Relaxed structures from a DFT study of N at the Σ9 (114)[1-10] symmetric tilt grain boundary in fcc Cu

They can include metastable forms and reference structures, such as a clean host or a free molecule. Learned potentials proposed many of the starting structures, and made any amorphous part.

A slab (Cu216N), relaxed in r2SCAN with the first 32 atoms held:
217
Lattice="10.1135 0 0 5.0567 10.727 0 0 0 35.8" pbc="T T F"
Cu 0.633 1.252 16.306
Cu 3.161 1.252 16.306
Cu 5.69 1.252 16.306
Cu 8.218 1.252 16.306
Cu 4.426 5.955 16.878
Cu 6.954 5.955 16.878
Cu 9.482 5.955 16.878
Cu 12.01 5.955 16.878
Cu 6.954 10.02 17.302
Cu 9.482 10.02 17.302
Cu 12.01 10.02 17.302
Cu 14.539 10.02 17.302
Cu 1.897 2.639 17.849
Cu 4.426 2.639 17.849
Cu 6.954 2.639 17.849
Cu 9.482 2.639 17.849
Cu 5.69 8.003 17.95
Cu 8.218 8.003 17.95
Cu 10.746 8.003 17.95
Cu 13.274 8.003 17.95
Cu 3.161 4.656 18.496
Cu 5.69 4.656 18.496
Cu 8.218 4.656 18.496
Cu 10.746 4.656 18.496
Cu 0.633 0.592 18.92
Cu 3.161 0.592 18.92
Cu 5.69 0.592 18.92
Cu 8.218 0.592 18.92
Cu 4.426 6.616 19.492
Cu 6.954 6.616 19.492
Cu 9.482 6.616 19.492
Cu 12.01 6.616 19.492
Cu 5.68 8.278 6.502
Cu 8.209 8.278 6.502
Cu 10.738 8.279 6.502
Cu 13.266 8.278 6.501
Cu 4.417 6.106 6.951
Cu 6.945 6.106 6.951
Cu 9.473 6.106 6.951
Cu 12.002 6.106 6.951
Cu 6.945 10.295 7.477
Cu 9.473 10.295 7.477
Cu 12.001 10.295 7.477
Cu 14.529 10.295 7.477
Cu 3.152 4.061 7.906
Cu 5.68 4.061 7.906
Cu 8.208 4.061 7.905
Cu 10.737 4.061 7.905
Cu 4.416 8.01 8.541
Cu 6.945 8.01 8.541
Cu 9.473 8.01 8.541
Cu 12.001 8.01 8.541
Cu 3.152 1.516 8.581
Cu 5.68 1.516 8.581
Cu 8.208 1.516 8.581
Cu 10.736 1.516 8.581
Cu 4.415 5.664 9.338
Cu 6.944 5.664 9.338
Cu 9.472 5.664 9.338
Cu 12 5.664 9.338
Cu 5.682 9.897 9.59
Cu 8.21 9.897 9.59
Cu 10.739 9.897 9.591
Cu 13.267 9.897 9.591
Cu 1.888 3.264 9.947
Cu 4.416 3.265 9.947
Cu 6.945 3.265 9.947
Cu 9.473 3.264 9.947
Cu 5.681 7.438 10.585
Cu 8.21 7.438 10.585
Cu 10.738 7.438 10.586
Cu 13.266 7.437 10.585
Cu 1.892 0.964 10.775
Cu 4.421 0.964 10.776
Cu 6.949 0.964 10.776
Cu 9.477 0.964 10.776
Cu 3.154 5.005 11.399
Cu 5.682 5.005 11.399
Cu 8.211 5.005 11.399
Cu 10.739 5.005 11.399
Cu 4.421 9.294 11.661
Cu 6.95 9.294 11.661
Cu 9.478 9.294 11.662
Cu 12.007 9.294 11.662
Cu 3.159 2.7 12.144
Cu 5.688 2.7 12.143
Cu 8.216 2.7 12.144
Cu 10.744 2.7 12.145
Cu 4.422 6.78 12.631
Cu 6.951 6.78 12.631
Cu 9.479 6.779 12.632
Cu 12.007 6.78 12.632
Cu 0.632 0.368 12.876
Cu 3.161 0.369 12.876
Cu 5.689 0.368 12.877
Cu 8.218 0.368 12.876
Cu 4.425 4.417 13.567
Cu 6.953 4.416 13.567
Cu 9.481 4.417 13.568
Cu 12.01 4.417 13.567
Cu 5.689 8.623 13.688
Cu 8.217 8.623 13.689
Cu 10.746 8.623 13.689
Cu 13.275 8.623 13.689
Cu 1.898 2.12 14.315
Cu 4.427 2.12 14.313
Cu 6.955 2.12 14.313
Cu 9.484 2.12 14.315
Cu 3.162 6.211 14.731
Cu 5.69 6.212 14.73
Cu 8.217 6.211 14.731
Cu 10.746 6.211 14.732
Cu 6.955 10.402 14.883
Cu 9.483 10.402 14.883
Cu 12.012 10.402 14.883
Cu 14.54 10.402 14.882
Cu 4.426 8.119 15.766
Cu 6.954 8.118 15.766
Cu 9.482 8.118 15.766
Cu 12.01 8.118 15.766
Cu 3.16 3.863 15.87
Cu 5.688 3.863 15.87
Cu 8.216 3.863 15.87
Cu 10.745 3.863 15.871
Cu 4.425 9.228 19.929
Cu 6.954 9.229 19.927
Cu 9.482 9.228 19.928
Cu 12.01 9.228 19.929
Cu 3.16 2.755 20.032
Cu 5.69 2.756 20.034
Cu 8.22 2.755 20.033
Cu 10.747 2.756 20.032
Cu 3.162 5.039 20.915
Cu 5.692 5.04 20.914
Cu 8.222 5.038 20.916
Cu 10.748 5.039 20.914
Cu 1.897 0.849 21.068
Cu 4.426 0.85 21.068
Cu 6.954 0.85 21.069
Cu 9.483 0.85 21.068
Cu 5.691 7.487 21.481
Cu 8.22 7.484 21.486
Cu 10.748 7.483 21.483
Cu 13.277 7.484 21.485
Cu 1.895 3.259 22.112
Cu 4.423 3.26 22.109
Cu 6.955 3.261 22.11
Cu 9.485 3.26 22.112
Cu 5.689 9.785 22.234
Cu 8.217 9.783 22.232
Cu 10.745 9.781 22.231
Cu 13.274 9.784 22.233
Cu 4.425 5.732 22.918
Cu 6.954 5.732 22.919
Cu 9.484 5.728 22.923
Cu 12.009 5.728 22.922
Cu 3.156 1.419 23.17
Cu 5.686 1.42 23.172
Cu 8.217 1.42 23.17
Cu 10.744 1.418 23.172
Cu 4.423 8.069 23.65
Cu 6.953 8.068 23.65
Cu 9.482 8.062 23.651
Cu 12.006 8.063 23.651
Cu 3.154 3.927 24.138
Cu 5.686 3.926 24.131
Cu 8.218 3.927 24.138
Cu 10.743 3.926 24.144
Cu 6.946 10.376 24.408
Cu 9.476 10.371 24.399
Cu 12.004 10.372 24.399
Cu 14.534 10.376 24.408
Cu 3.156 6.323 25.016
Cu 5.685 6.328 25.011
Cu 8.214 6.324 25.016
Cu 10.742 6.324 25.022
Cu 1.884 2.075 25.229
Cu 4.412 2.077 25.222
Cu 6.953 2.077 25.222
Cu 9.48 2.074 25.23
Cu 5.681 8.633 25.831
Cu 8.216 8.627 25.84
Cu 10.737 8.63 25.846
Cu 13.259 8.626 25.84
Cu 4.423 4.53 26.199
Cu 6.944 4.53 26.2
Cu 9.475 4.528 26.215
Cu 12.004 4.529 26.214
Cu 0.624 0.296 26.503
Cu 3.15 0.303 26.466
Cu 5.681 0.304 26.46
Cu 8.212 0.302 26.465
Cu 4.418 6.881 27.193
Cu 6.946 6.88 27.195
Cu 9.471 6.885 27.21
Cu 12.004 6.886 27.21
Cu 5.682 2.647 27.257
Cu 10.739 2.638 27.293
Cu 3.142 2.658 27.279
Cu 8.222 2.657 27.28
Cu 6.946 9.388 27.878
Cu 9.471 9.427 27.887
Cu 12.001 9.426 27.887
Cu 14.526 9.387 27.877
Cu 3.164 4.948 28.315
Cu 8.201 4.944 28.317
Cu 5.682 4.959 28.31
Cu 10.739 4.964 28.304
Cu 3.175 0.735 28.841
Cu 8.178 0.732 28.841
Cu 5.677 0.759 28.845
Cu 0.619 0.576 28.94
Cu 4.436 2.955 29.296
Cu 6.928 2.954 29.297
Cu 1.955 3.016 29.395
Cu 9.411 3.007 29.396
N 10.745 1.984 30.094

A slab (Cu216N), relaxed in r2SCAN with the first 32 atoms held:
217
Lattice="10.1135 0 0 5.0567 10.727 0 0 0 35.8" pbc="T T F"
Cu 0.633 1.252 16.306
Cu 3.161 1.252 16.306
Cu 5.69 1.252 16.306
Cu 8.218 1.252 16.306
Cu 4.426 5.955 16.878
Cu 6.954 5.955 16.878
Cu 9.482 5.955 16.878
Cu 12.01 5.955 16.878
Cu 6.954 10.02 17.302
Cu 9.482 10.02 17.302
Cu 12.01 10.02 17.302
Cu 14.539 10.02 17.302
Cu 1.897 2.639 17.849
Cu 4.426 2.639 17.849
Cu 6.954 2.639 17.849
Cu 9.482 2.639 17.849
Cu 5.69 8.003 17.95
Cu 8.218 8.003 17.95
Cu 10.746 8.003 17.95
Cu 13.274 8.003 17.95
Cu 3.161 4.656 18.496
Cu 5.69 4.656 18.496
Cu 8.218 4.656 18.496
Cu 10.746 4.656 18.496
Cu 0.633 0.592 18.92
Cu 3.161 0.592 18.92
Cu 5.69 0.592 18.92
Cu 8.218 0.592 18.92
Cu 4.426 6.616 19.492
Cu 6.954 6.616 19.492
Cu 9.482 6.616 19.492
Cu 12.01 6.616 19.492
N 10.735 6.745 5.825
Cu 10.741 8.445 6.449
Cu 5.683 8.288 6.515
Cu 8.181 8.321 6.506
Cu 13.298 8.323 6.507
Cu 9.415 6.008 6.853
Cu 12.059 6.01 6.851
Cu 4.432 6.102 6.97
Cu 6.929 6.102 6.97
Cu 6.95 10.305 7.487
Cu 9.48 10.34 7.489
Cu 11.999 10.341 7.489
Cu 14.528 10.306 7.489
Cu 5.68 4.05 7.919
Cu 8.187 4.048 7.918
Cu 10.737 4.009 7.934
Cu 3.173 4.05 7.917
Cu 4.416 8.01 8.548
Cu 6.949 8.01 8.548
Cu 9.477 8.003 8.521
Cu 12.001 8.004 8.522
Cu 3.149 1.527 8.598
Cu 5.682 1.533 8.6
Cu 8.215 1.527 8.6
Cu 10.739 1.505 8.598
Cu 4.413 5.665 9.344
Cu 6.947 5.665 9.344
Cu 9.47 5.667 9.304
Cu 12.004 5.668 9.303
Cu 5.683 9.896 9.602
Cu 8.214 9.892 9.588
Cu 10.74 9.888 9.583
Cu 13.266 9.892 9.589
Cu 1.89 3.27 9.955
Cu 4.421 3.263 9.969
Cu 6.941 3.263 9.97
Cu 9.473 3.27 9.956
Cu 5.683 7.44 10.589
Cu 8.219 7.438 10.581
Cu 10.739 7.436 10.58
Cu 13.26 7.438 10.581
Cu 1.896 0.962 10.783
Cu 4.423 0.958 10.779
Cu 6.948 0.958 10.779
Cu 9.475 0.962 10.783
Cu 3.151 5.008 11.4
Cu 5.684 5.006 11.4
Cu 8.215 5.009 11.4
Cu 10.739 5.018 11.382
Cu 4.419 9.293 11.665
Cu 6.954 9.293 11.665
Cu 9.481 9.291 11.661
Cu 12.005 9.291 11.66
Cu 3.159 2.701 12.147
Cu 8.217 2.702 12.146
Cu 10.745 2.704 12.138
Cu 5.687 2.696 12.161
Cu 4.42 6.78 12.631
Cu 6.954 6.781 12.631
Cu 9.481 6.782 12.634
Cu 12.007 6.781 12.634
Cu 0.633 0.369 12.878
Cu 3.164 0.368 12.879
Cu 5.69 0.365 12.879
Cu 8.216 0.367 12.88
Cu 4.426 4.418 13.572
Cu 6.951 4.418 13.572
Cu 9.484 4.419 13.561
Cu 12.008 4.419 13.561
Cu 5.69 8.621 13.687
Cu 8.221 8.623 13.689
Cu 10.747 8.623 13.689
Cu 13.273 8.623 13.69
Cu 1.896 2.123 14.314
Cu 4.424 2.119 14.317
Cu 6.959 2.119 14.317
Cu 9.486 2.123 14.314
Cu 3.161 6.211 14.733
Cu 5.69 6.215 14.731
Cu 8.22 6.212 14.732
Cu 10.747 6.212 14.732
Cu 6.956 10.402 14.882
Cu 9.486 10.402 14.885
Cu 12.012 10.402 14.885
Cu 14.541 10.402 14.882
Cu 4.425 8.119 15.765
Cu 6.956 8.119 15.765
Cu 9.484 8.119 15.767
Cu 12.011 8.119 15.768
Cu 3.16 3.864 15.869
Cu 5.689 3.863 15.875
Cu 8.219 3.864 15.868
Cu 10.746 3.866 15.872
Cu 4.425 9.227 19.927
Cu 6.952 9.227 19.927
Cu 9.48 9.227 19.927
Cu 12.01 9.228 19.927
Cu 3.161 2.755 20.032
Cu 5.689 2.756 20.032
Cu 8.219 2.755 20.033
Cu 10.747 2.756 20.032
Cu 3.163 5.039 20.915
Cu 5.691 5.039 20.915
Cu 8.22 5.039 20.915
Cu 10.748 5.04 20.915
Cu 1.897 0.848 21.067
Cu 4.426 0.848 21.065
Cu 6.954 0.848 21.066
Cu 9.483 0.848 21.067
Cu 5.691 7.484 21.485
Cu 8.219 7.484 21.483
Cu 10.748 7.484 21.483
Cu 13.276 7.484 21.483
Cu 1.897 3.26 22.11
Cu 4.425 3.26 22.108
Cu 6.954 3.26 22.108
Cu 9.483 3.26 22.11
Cu 5.689 9.78 22.231
Cu 8.217 9.781 22.229
Cu 10.746 9.781 22.229
Cu 13.275 9.781 22.229
Cu 4.425 5.733 22.92
Cu 6.954 5.732 22.92
Cu 9.482 5.733 22.921
Cu 12.011 5.733 22.921
Cu 3.159 1.417 23.164
Cu 5.686 1.417 23.165
Cu 8.215 1.417 23.164
Cu 10.744 1.417 23.166
Cu 4.423 8.065 23.653
Cu 6.952 8.065 23.653
Cu 9.481 8.065 23.652
Cu 12.009 8.065 23.652
Cu 3.158 3.932 24.135
Cu 5.686 3.931 24.134
Cu 8.214 3.932 24.134
Cu 10.743 3.932 24.136
Cu 6.947 10.37 24.397
Cu 9.475 10.37 24.397
Cu 12.003 10.37 24.396
Cu 14.531 10.37 24.397
Cu 3.157 6.329 25.021
Cu 5.685 6.329 25.02
Cu 8.213 6.329 25.02
Cu 10.742 6.329 25.021
Cu 1.889 2.075 25.21
Cu 4.417 2.075 25.209
Cu 6.946 2.075 25.209
Cu 9.474 2.075 25.21
Cu 5.681 8.63 25.849
Cu 8.209 8.63 25.849
Cu 10.737 8.63 25.849
Cu 13.265 8.63 25.849
Cu 4.418 4.535 26.205
Cu 6.946 4.536 26.205
Cu 9.474 4.536 26.205
Cu 12.003 4.535 26.205
Cu 0.622 0.303 26.457
Cu 3.151 0.303 26.457
Cu 5.679 0.303 26.457
Cu 8.207 0.303 26.457
Cu 4.416 6.881 27.214
Cu 6.944 6.881 27.214
Cu 9.472 6.881 27.214
Cu 12.001 6.881 27.214
Cu 3.153 2.648 27.253
Cu 5.681 2.648 27.253
Cu 8.209 2.648 27.253
Cu 10.737 2.648 27.252
Cu 6.944 9.427 27.889
Cu 9.473 9.427 27.89
Cu 12.001 9.427 27.889
Cu 14.529 9.427 27.889
Cu 3.152 4.934 28.317
Cu 5.681 4.933 28.317
Cu 8.209 4.934 28.318
Cu 10.737 4.933 28.317
Cu 0.624 0.745 28.843
Cu 3.153 0.745 28.843
Cu 5.681 0.745 28.843
Cu 8.21 0.745 28.843
Cu 1.888 2.917 29.291
Cu 4.417 2.917 29.292
Cu 6.945 2.917 29.292
Cu 9.473 2.917 29.292

A slab (Cu216N), relaxed in r2SCAN with the first 32 atoms held:
217
Lattice="10.1135 0 0 5.0567 10.727 0 0 0 35.8" pbc="T T F"
Cu 0.633 1.252 16.306
Cu 3.161 1.252 16.306
Cu 5.69 1.252 16.306
Cu 8.218 1.252 16.306
Cu 4.426 5.955 16.878
Cu 6.954 5.955 16.878
Cu 9.482 5.955 16.878
Cu 12.01 5.955 16.878
Cu 6.954 10.02 17.302
Cu 9.482 10.02 17.302
Cu 12.01 10.02 17.302
Cu 14.539 10.02 17.302
Cu 1.897 2.639 17.849
Cu 4.426 2.639 17.849
Cu 6.954 2.639 17.849
Cu 9.482 2.639 17.849
Cu 5.69 8.003 17.95
Cu 8.218 8.003 17.95
Cu 10.746 8.003 17.95
Cu 13.274 8.003 17.95
Cu 3.161 4.656 18.496
Cu 5.69 4.656 18.496
Cu 8.218 4.656 18.496
Cu 10.746 4.656 18.496
Cu 0.633 0.592 18.92
Cu 3.161 0.592 18.92
Cu 5.69 0.592 18.92
Cu 8.218 0.592 18.92
Cu 4.426 6.616 19.492
Cu 6.954 6.616 19.492
Cu 9.482 6.616 19.492
Cu 12.01 6.616 19.492
Cu 5.68 8.607 6.427
Cu 8.214 8.605 6.427
Cu 10.741 8.655 6.424
Cu 13.266 8.656 6.424
N 12.001 4.93 7.106
Cu 3.206 6.281 7.093
Cu 10.683 6.281 7.092
Cu 5.699 6.256 7.196
Cu 8.191 6.255 7.195
Cu 6.947 10.419 7.516
Cu 9.473 10.441 7.516
Cu 14.534 10.442 7.517
Cu 12.003 10.46 7.517
Cu 3.205 3.832 7.903
Cu 10.683 3.832 7.902
Cu 5.698 3.903 7.976
Cu 8.191 3.902 7.977
Cu 4.413 8.016 8.411
Cu 6.946 8.024 8.431
Cu 9.479 8.015 8.411
Cu 12.002 8.03 8.418
Cu 3.156 1.496 8.685
Cu 5.677 1.534 8.664
Cu 8.216 1.534 8.665
Cu 10.737 1.496 8.685
Cu 4.418 5.637 9.247
Cu 9.472 5.637 9.247
Cu 12.001 5.637 9.244
Cu 6.945 5.638 9.259
Cu 5.683 9.855 9.598
Cu 8.213 9.854 9.598
Cu 10.737 9.862 9.591
Cu 13.271 9.863 9.591
Cu 1.89 3.25 10.018
Cu 4.411 3.256 10.009
Cu 6.946 3.261 10.036
Cu 9.481 3.257 10.01
Cu 5.679 7.429 10.509
Cu 8.214 7.428 10.51
Cu 10.74 7.428 10.504
Cu 13.266 7.428 10.504
Cu 1.892 0.925 10.819
Cu 4.423 0.928 10.818
Cu 6.949 0.934 10.802
Cu 9.475 0.928 10.818
Cu 3.151 5.022 11.362
Cu 5.678 5.021 11.368
Cu 8.218 5.022 11.369
Cu 10.744 5.022 11.363
Cu 4.42 9.26 11.666
Cu 6.949 9.256 11.669
Cu 9.479 9.259 11.668
Cu 12.007 9.259 11.661
Cu 3.159 2.698 12.165
Cu 5.686 2.695 12.169
Cu 8.217 2.696 12.168
Cu 10.743 2.699 12.166
Cu 4.42 6.79 12.592
Cu 6.95 6.788 12.595
Cu 9.481 6.79 12.594
Cu 12.008 6.79 12.591
Cu 0.631 0.349 12.895
Cu 3.161 0.349 12.894
Cu 5.692 0.348 12.889
Cu 8.213 0.35 12.889
Cu 4.423 4.428 13.553
Cu 6.952 4.426 13.552
Cu 9.482 4.427 13.553
Cu 12.01 4.426 13.555
Cu 5.688 8.611 13.699
Cu 8.219 8.611 13.699
Cu 10.747 8.612 13.696
Cu 13.273 8.613 13.696
Cu 1.897 2.122 14.32
Cu 4.426 2.124 14.319
Cu 6.954 2.121 14.321
Cu 9.483 2.123 14.32
Cu 3.161 6.218 14.715
Cu 5.689 6.217 14.716
Cu 8.218 6.218 14.716
Cu 10.748 6.218 14.713
Cu 6.954 10.394 14.892
Cu 9.486 10.397 14.889
Cu 12.012 10.397 14.892
Cu 14.537 10.397 14.891
Cu 4.426 8.115 15.773
Cu 6.954 8.114 15.771
Cu 9.484 8.114 15.772
Cu 12.012 8.116 15.773
Cu 3.162 3.868 15.868
Cu 5.691 3.869 15.866
Cu 8.218 3.869 15.866
Cu 10.746 3.869 15.867
Cu 4.424 9.228 19.927
Cu 6.951 9.228 19.926
Cu 9.479 9.227 19.928
Cu 12.009 9.228 19.927
Cu 3.159 2.756 20.033
Cu 5.687 2.756 20.032
Cu 8.215 2.756 20.032
Cu 10.744 2.756 20.032
Cu 3.163 5.04 20.916
Cu 5.691 5.039 20.916
Cu 8.219 5.039 20.916
Cu 10.747 5.04 20.916
Cu 1.896 0.849 21.067
Cu 4.424 0.849 21.066
Cu 6.952 0.848 21.066
Cu 9.481 0.849 21.067
Cu 5.691 7.484 21.483
Cu 8.219 7.484 21.484
Cu 10.748 7.484 21.483
Cu 13.276 7.485 21.483
Cu 1.896 3.261 22.109
Cu 4.424 3.261 22.11
Cu 6.952 3.26 22.109
Cu 9.481 3.26 22.109
Cu 5.688 9.781 22.23
Cu 8.215 9.781 22.23
Cu 10.744 9.781 22.23
Cu 13.272 9.781 22.23
Cu 4.425 5.734 22.922
Cu 6.953 5.733 22.923
Cu 9.481 5.733 22.922
Cu 12.01 5.733 22.921
Cu 3.157 1.418 23.166
Cu 5.685 1.418 23.165
Cu 8.213 1.418 23.165
Cu 10.742 1.418 23.166
Cu 4.422 8.065 23.653
Cu 6.95 8.065 23.653
Cu 9.479 8.066 23.653
Cu 12.007 8.066 23.653
Cu 3.156 3.933 24.136
Cu 5.685 3.932 24.136
Cu 8.213 3.932 24.136
Cu 10.741 3.933 24.136
Cu 6.945 10.37 24.398
Cu 9.473 10.37 24.397
Cu 12.001 10.37 24.398
Cu 14.53 10.37 24.397
Cu 3.155 6.33 25.022
Cu 5.683 6.33 25.023
Cu 8.212 6.33 25.023
Cu 10.741 6.33 25.022
Cu 1.887 2.076 25.211
Cu 4.416 2.076 25.211
Cu 6.944 2.076 25.21
Cu 9.473 2.076 25.211
Cu 5.678 8.63 25.851
Cu 8.207 8.63 25.851
Cu 10.736 8.63 25.851
Cu 13.264 8.63 25.851
Cu 4.417 4.536 26.207
Cu 6.945 4.537 26.206
Cu 9.473 4.536 26.207
Cu 12.002 4.537 26.207
Cu 0.621 0.303 26.458
Cu 3.149 0.303 26.459
Cu 5.678 0.303 26.459
Cu 8.207 0.303 26.458
Cu 4.414 6.882 27.217
Cu 6.943 6.882 27.217
Cu 9.471 6.881 27.216
Cu 11.999 6.881 27.216
Cu 3.15 2.649 27.255
Cu 5.679 2.649 27.254
Cu 8.208 2.649 27.254
Cu 10.736 2.649 27.255
Cu 6.943 9.428 27.891
Cu 9.471 9.428 27.892
Cu 11.999 9.428 27.892
Cu 14.528 9.428 27.892
Cu 3.151 4.934 28.32
Cu 5.679 4.934 28.32
Cu 8.208 4.934 28.32
Cu 10.736 4.934 28.32
Cu 0.623 0.746 28.845
Cu 3.151 0.746 28.845
Cu 5.68 0.746 28.845
Cu 8.208 0.745 28.844
Cu 1.887 2.918 29.294
Cu 4.415 2.918 29.293
Cu 6.944 2.919 29.294
Cu 9.472 2.919 29.294

A slab (Cu216), relaxed in r2SCAN with the first 32 atoms held:
216
Lattice="10.1135 0 0 5.0567 10.727 0 0 0 35.8" pbc="T T F"
Cu 0.633 1.252 16.306
Cu 3.161 1.252 16.306
Cu 5.69 1.252 16.306
Cu 8.218 1.252 16.306
Cu 4.426 5.955 16.878
Cu 6.954 5.955 16.878
Cu 9.482 5.955 16.878
Cu 12.01 5.955 16.878
Cu 6.954 10.02 17.302
Cu 9.482 10.02 17.302
Cu 12.01 10.02 17.302
Cu 14.539 10.02 17.302
Cu 1.897 2.639 17.849
Cu 4.426 2.639 17.849
Cu 6.954 2.639 17.849
Cu 9.482 2.639 17.849
Cu 5.69 8.003 17.95
Cu 8.218 8.003 17.95
Cu 10.746 8.003 17.95
Cu 13.274 8.003 17.95
Cu 3.161 4.656 18.496
Cu 5.69 4.656 18.496
Cu 8.218 4.656 18.496
Cu 10.746 4.656 18.496
Cu 0.633 0.592 18.92
Cu 3.161 0.592 18.92
Cu 5.69 0.592 18.92
Cu 8.218 0.592 18.92
Cu 4.426 6.616 19.492
Cu 6.954 6.616 19.492
Cu 9.482 6.616 19.492
Cu 12.01 6.616 19.492
Cu 5.683 8.611 6.423
Cu 8.211 8.611 6.423
Cu 10.739 8.61 6.423
Cu 13.268 8.61 6.423
Cu 3.153 6.248 7.191
Cu 5.682 6.248 7.19
Cu 8.21 6.248 7.19
Cu 10.74 6.248 7.191
Cu 6.947 10.432 7.509
Cu 9.475 10.431 7.509
Cu 12.003 10.431 7.509
Cu 14.531 10.431 7.509
Cu 3.153 3.898 7.968
Cu 5.681 3.897 7.967
Cu 8.21 3.897 7.967
Cu 10.739 3.898 7.968
Cu 4.418 8.018 8.42
Cu 6.946 8.018 8.42
Cu 9.474 8.018 8.42
Cu 12.003 8.018 8.42
Cu 3.153 1.517 8.661
Cu 5.681 1.516 8.661
Cu 8.21 1.516 8.661
Cu 10.738 1.517 8.661
Cu 4.417 5.631 9.245
Cu 6.945 5.631 9.245
Cu 9.474 5.631 9.245
Cu 12.002 5.631 9.246
Cu 5.683 9.858 9.589
Cu 8.211 9.858 9.589
Cu 10.74 9.858 9.589
Cu 13.268 9.858 9.589
Cu 1.889 3.253 10.019
Cu 4.418 3.253 10.019
Cu 6.946 3.253 10.019
Cu 9.475 3.253 10.019
Cu 5.682 7.425 10.505
Cu 8.21 7.425 10.505
Cu 10.739 7.425 10.505
Cu 13.267 7.425 10.506
Cu 1.893 0.928 10.806
Cu 4.421 0.928 10.806
Cu 6.949 0.928 10.806
Cu 9.478 0.928 10.806
Cu 3.156 5.019 11.365
Cu 5.684 5.019 11.365
Cu 8.212 5.019 11.365
Cu 10.741 5.019 11.365
Cu 4.422 9.258 11.661
Cu 6.95 9.258 11.661
Cu 9.479 9.258 11.661
Cu 12.007 9.258 11.661
Cu 3.16 2.694 12.167
Cu 5.688 2.694 12.167
Cu 8.216 2.694 12.167
Cu 10.745 2.694 12.167
Cu 4.424 6.789 12.592
Cu 6.952 6.789 12.592
Cu 9.48 6.789 12.592
Cu 12.009 6.789 12.592
Cu 0.632 0.348 12.888
Cu 3.161 0.348 12.888
Cu 5.689 0.348 12.888
Cu 8.218 0.348 12.888
Cu 4.426 4.425 13.55
Cu 6.955 4.425 13.55
Cu 9.483 4.425 13.55
Cu 12.011 4.425 13.55
Cu 5.69 8.613 13.696
Cu 8.218 8.613 13.696
Cu 10.747 8.613 13.696
Cu 13.275 8.613 13.696
Cu 1.898 2.122 14.32
Cu 4.427 2.122 14.32
Cu 6.955 2.122 14.32
Cu 9.483 2.122 14.32
Cu 3.162 6.216 14.715
Cu 5.69 6.216 14.715
Cu 8.219 6.216 14.715
Cu 10.747 6.216 14.715
Cu 6.955 10.397 14.889
Cu 9.484 10.397 14.889
Cu 12.012 10.397 14.889
Cu 14.54 10.397 14.889
Cu 4.426 8.114 15.771
Cu 6.954 8.114 15.771
Cu 9.482 8.114 15.771
Cu 12.011 8.114 15.771
Cu 3.16 3.869 15.865
Cu 5.688 3.869 15.865
Cu 8.216 3.869 15.865
Cu 10.745 3.869 15.865
Cu 4.425 9.227 19.928
Cu 6.953 9.227 19.928
Cu 9.482 9.227 19.928
Cu 12.01 9.227 19.928
Cu 3.161 2.755 20.033
Cu 5.689 2.756 20.033
Cu 8.218 2.756 20.033
Cu 10.746 2.755 20.033
Cu 3.163 5.04 20.916
Cu 5.691 5.039 20.916
Cu 8.219 5.039 20.916
Cu 10.748 5.039 20.916
Cu 1.897 0.848 21.068
Cu 4.425 0.848 21.068
Cu 6.954 0.848 21.068
Cu 9.482 0.848 21.068
Cu 5.692 7.484 21.485
Cu 8.22 7.484 21.485
Cu 10.748 7.484 21.485
Cu 13.277 7.484 21.485
Cu 1.897 3.26 22.111
Cu 4.425 3.26 22.111
Cu 6.954 3.26 22.111
Cu 9.482 3.26 22.111
Cu 5.689 9.78 22.232
Cu 8.217 9.78 22.232
Cu 10.745 9.78 22.232
Cu 13.274 9.78 22.232
Cu 4.425 5.732 22.924
Cu 6.954 5.732 22.924
Cu 9.482 5.732 22.924
Cu 12.011 5.732 22.924
Cu 3.158 1.416 23.168
Cu 5.686 1.416 23.168
Cu 8.215 1.416 23.168
Cu 10.743 1.416 23.168
Cu 4.423 8.064 23.656
Cu 6.952 8.064 23.656
Cu 9.48 8.064 23.656
Cu 12.009 8.064 23.656
Cu 3.157 3.931 24.139
Cu 5.686 3.931 24.139
Cu 8.214 3.931 24.139
Cu 10.743 3.931 24.139
Cu 6.946 10.369 24.401
Cu 9.474 10.369 24.401
Cu 12.003 10.369 24.401
Cu 14.531 10.369 24.401
Cu 3.157 6.328 25.025
Cu 5.685 6.328 25.025
Cu 8.213 6.328 25.025
Cu 10.742 6.328 25.025
Cu 1.889 2.074 25.214
Cu 4.417 2.074 25.214
Cu 6.946 2.074 25.214
Cu 9.474 2.074 25.215
Cu 5.68 8.628 25.854
Cu 8.209 8.628 25.854
Cu 10.737 8.628 25.854
Cu 13.265 8.628 25.854
Cu 4.418 4.535 26.211
Cu 6.946 4.535 26.211
Cu 9.475 4.535 26.211
Cu 12.003 4.535 26.211
Cu 0.622 0.301 26.463
Cu 3.151 0.301 26.463
Cu 5.679 0.301 26.463
Cu 8.207 0.301 26.463
Cu 4.416 6.879 27.22
Cu 6.944 6.879 27.22
Cu 9.472 6.879 27.22
Cu 12.001 6.879 27.22
Cu 3.152 2.647 27.259
Cu 5.681 2.647 27.259
Cu 8.209 2.647 27.259
Cu 10.737 2.647 27.259
Cu 6.944 9.425 27.896
Cu 9.473 9.425 27.896
Cu 12.001 9.425 27.896
Cu 14.529 9.425 27.896
Cu 3.152 4.932 28.325
Cu 5.681 4.932 28.325
Cu 8.209 4.932 28.325
Cu 10.737 4.932 28.325
Cu 0.624 0.743 28.85
Cu 3.153 0.743 28.85
Cu 5.681 0.743 28.85
Cu 8.209 0.743 28.85
Cu 1.888 2.915 29.3
Cu 4.417 2.916 29.3
Cu 6.945 2.916 29.3
Cu 9.473 2.915 29.3
